Relaxed structures: I4/mmm Gd2BiO2(001) on Fm-3m LiF(100)

1 cell of Gd2BiO2(001) on 2 of LiF(100), with [100] along [001]; the film is strained by +2.2% and +2.2% in the plane and −1.0% along its normal. The learned potential PET-MAD placed the film on the substrate, for up to three pairs of terminations. DFT then relaxed up to 6 Å on each side of the interface, with the rest of the substrate held and the rest of the film rigid, and the same atoms of each slab alone.

The interface (2 Bi, 18 F, 4 Gd, 18 Li and 4 O atoms), relaxed in r2SCAN+rVV10:
46
Lattice="2.8046 2.8046 0 -2.8046 2.8046 0 0 0 43.2" pbc="T T F"
F -1.398 1.402 6.907
F -1.398 4.207 6.907
Li -2.803 2.803 6.989
Li 0.001 2.803 6.989
Li -1.398 1.404 8.923
F -2.802 2.804 8.934
F 0.003 2.804 8.934
Li -1.398 4.209 8.923
Li 0 0 10.923
F -1.402 1.402 10.923
F 1.402 1.402 10.923
Li 0 2.805 10.923
F 0 0 12.906
Li -1.402 1.402 12.906
Li 1.402 1.402 12.906
F 0 2.805 12.906
Li 0 0 14.889
F -1.402 1.402 14.889
F 1.402 1.402 14.889
Li 0 2.805 14.889
F 0 0 16.872
Li -1.402 1.402 16.872
Li 1.402 1.402 16.872
F 0 2.805 16.872
F 1.401 1.402 18.882
Li -0.001 2.804 18.886
Li 2.803 2.804 18.886
F 1.401 4.207 18.886
Li 1.4 1.402 20.909
F -0.002 2.804 20.887
F 2.803 2.804 20.887
Li 1.401 4.207 20.889
Li -0.003 2.804 22.847
Li 2.802 2.804 22.848
F 1.4 1.402 22.928
F 1.4 4.207 22.879
Gd 1.401 1.405 26.852
O -0.001 0.003 27.779
O -0.001 2.807 27.78
Gd -1.404 1.405 29.031
Bi 1.401 1.405 31.012
Gd 1.398 4.211 33.191
O -0.002 0.003 34.242
O -0.003 2.808 34.241
Gd 1.399 1.404 35.302
Bi -1.41 1.417 37.747

The strained slab of I4/mmm Gd2BiO2(001) alone (2 Bi, 4 Gd and 4 O atoms), relaxed in r2SCAN+rVV10:
10
Lattice="2.8046 2.8046 0 -2.8046 2.8046 0 0 0 24" pbc="T T F"
Gd -1.381 4.205 6.56
O -2.784 2.803 7.468
O 0.021 2.803 7.468
Gd -1.381 1.401 8.733
Bi -1.383 4.205 10.683
Gd -1.386 1.401 12.862
O -2.786 2.803 13.913
O 0.018 2.803 13.912
Gd -1.385 4.204 14.973
Bi -1.389 1.412 17.418

The interface (2 Bi, 18 F, 4 Gd, 18 Li and 4 O atoms), relaxed in r2SCAN+rVV10:
46
Lattice="2.8046 2.8046 0 -2.8046 2.8046 0 0 0 44.8" pbc="T T F"
F -1.398 1.402 7.277
F -1.398 4.207 7.277
Li -2.803 2.803 7.359
Li 0.001 2.803 7.359
Li -1.398 1.404 9.293
F -2.802 2.804 9.303
F 0.003 2.804 9.303
Li -1.398 4.209 9.293
Li 0 0 11.292
F -1.402 1.402 11.292
F 1.402 1.402 11.292
Li 0 2.805 11.292
F 0 0 13.276
Li -1.402 1.402 13.276
Li 1.402 1.402 13.276
F 0 2.805 13.276
Li 0 0 15.259
F -1.402 1.402 15.259
F 1.402 1.402 15.259
Li 0 2.805 15.259
F 0 0 17.242
Li -1.402 1.402 17.242
Li 1.402 1.402 17.242
F 0 2.805 17.242
Li -0.001 0.001 19.231
F -1.403 1.403 19.234
F 1.402 1.403 19.234
Li -0.001 2.805 19.231
F -0.001 0.001 21.223
Li -1.403 1.404 21.23
Li 1.401 1.404 21.23
F -0.001 2.806 21.22
Li -0.001 0.002 23.187
F -1.403 1.404 23.234
F 1.401 1.404 23.234
Li -0.001 2.806 23.164
Bi 0 5.608 26.576
Gd 0 2.804 29.091
O 1.402 1.402 30.18
O 1.402 4.207 30.18
Gd 2.804 2.804 31.266
Bi 0 2.804 33.43
Gd -2.802 2.804 35.434
O -1.398 1.403 36.652
O -1.396 4.211 36.652
Gd 0.005 2.807 37.537

The strained slab of I4/mmm Gd2BiO2(001) alone (2 Bi, 4 Gd and 4 O atoms), relaxed in r2SCAN+rVV10:
10
Lattice="2.8046 2.8046 0 -2.8046 2.8046 0 0 0 24" pbc="T T F"
Bi -2.801 2.804 6.456
Gd 0.004 2.803 8.981
O -1.398 1.401 10.068
O -1.398 4.206 10.068
Gd -2.8 2.803 11.156
Bi 0.005 2.803 13.31
Gd -2.797 2.803 15.315
O -1.393 1.402 16.532
O -1.391 4.21 16.532
Gd 0.009 2.806 17.418
